Relaxed structures: In0.625Ga0.375As/AlAs0.125Sb0.875 on GaSb(110)

Each layer is strained to the substrate's lattice, and an alloy is one quasirandom cell.

A superlattice of the two layers (Al32As36Ga12In20Sb28), relaxed in r2SCAN:
128
Lattice="8.6394 0 0 0 12.218 0 0 0 33.7131" pbc="T T T"
As 2.266 4.555 0.923
As 6.371 4.558 0.982
Ga 4.315 5.995 1.05
As 2.162 10.579 1
As 6.478 10.575 0.958
In 0.006 12.125 0.981
In 0.002 5.981 1.069
In 4.314 12.124 1.056
As 8.636 1.475 3.105
In 2.196 2.987 3.084
In 6.443 2.993 3.126
As 4.322 7.397 3.1
In 2.198 8.995 3.12
In 6.441 9.009 3.1
As 8.636 7.516 3.204
As 4.322 1.365 3.259
As 2.158 4.716 5.125
As 6.482 4.721 5.153
Ga 0 6.099 5.205
Ga 4.32 6.074 5.198
As 2.268 10.589 5.241
As 6.372 10.589 5.234
In 0.001 12.062 5.193
Ga 4.319 12.062 5.225
As 4.319 1.395 7.14
In 2.196 3.008 7.149
As 0.001 7.673 7.136
As 0.001 1.511 7.228
In 6.444 3.004 7.161
As 4.319 7.571 7.222
Ga 2.191 9.031 7.181
Ga 6.448 9.031 7.177
Ga 4.319 6.044 9.241
As 2.155 10.491 9.185
As 6.483 10.49 9.185
As 2.271 4.595 9.254
As 6.367 4.598 9.256
In 0 6.04 9.25
In 4.319 12.049 9.273
In 0 12.071 9.277
As 4.318 7.398 11.328
As 0 1.472 11.387
In 2.198 3.008 11.382
In 6.441 3.005 11.374
In 2.194 8.989 11.354
In 6.445 8.989 11.358
As 4.319 1.354 11.463
As 0.001 7.501 11.452
As 2.161 4.706 13.436
As 6.478 4.711 13.414
Ga 4.32 6.076 13.431
As 2.264 10.608 13.447
Ga 0 6.083 13.46
As 6.375 10.608 13.455
In 0 12.061 13.485
Ga 4.319 12.071 13.453
As 4.323 1.39 15.39
In 2.176 2.974 15.439
In 6.461 2.983 15.408
As 4.32 7.646 15.408
As 8.638 7.69 15.38
Ga 2.176 9.077 15.39
Ga 6.462 9.085 15.406
As 8.634 1.473 15.559
Al 4.315 0.048 17.448
Al 0.002 6.269 17.412
Al 4.316 6.23 17.459
Sb 2.139 10.73 17.503
Sb 6.502 10.724 17.543
Al 0.008 0.148 17.624
Sb 2.142 4.7 17.644
Sb 6.496 4.701 17.607
Sb 4.302 1.632 19.618
As 0.027 1.631 19.685
Al 6.59 3.05 19.701
Sb 0.019 7.679 19.671
Sb 4.298 7.685 19.686
Al 2.158 9.244 19.693
Al 6.48 9.203 19.727
Al 2.062 3.143 19.815
Al 0.001 0.186 21.727
Al 4.321 0.097 21.788
As 2.141 4.618 21.846
Sb 6.49 4.629 21.834
Al 0.105 6.079 21.806
Al 4.208 6.062 21.803
Sb 2.138 10.815 21.822
Sb 6.502 10.813 21.827
Al 2.152 3.219 23.91
Sb 0.016 7.686 23.938
Sb 0.019 1.633 23.976
Sb 4.296 1.636 23.953
Al 6.481 3.134 24.009
Sb 4.302 7.683 23.956
Al 6.494 9.242 23.977
Al 2.145 9.266 23.99
Al 4.306 0.099 26.13
Al 0.005 6.192 26.128
Al 0.017 0.187 26.238
Sb 2.144 4.634 26.176
Sb 6.495 4.638 26.189
Al 4.314 6.171 26.164
Sb 2.139 10.796 26.172
Sb 6.501 10.795 26.171
As 0.026 1.634 28.291
Sb 4.306 1.638 28.297
Al 6.591 3.04 28.324
Sb 0.016 7.693 28.307
Sb 4.302 7.698 28.333
Al 6.481 9.228 28.34
Al 2.157 9.254 28.331
Al 2.064 3.126 28.4
Al 0.002 0.189 30.325
Al 4.322 0.078 30.433
As 2.141 4.625 30.427
Al 0.107 6.091 30.43
Al 4.209 6.061 30.433
Sb 6.494 4.638 30.452
Sb 2.137 10.799 30.493
Sb 6.506 10.797 30.481
Sb 0.018 1.702 32.52
Al 2.18 3.266 32.533
Sb 4.298 1.653 32.561
Sb 4.301 7.614 32.627
Sb 0.021 7.686 32.556
Al 6.473 9.2 32.634
Al 6.456 3.18 32.669
Al 2.169 9.234 32.673
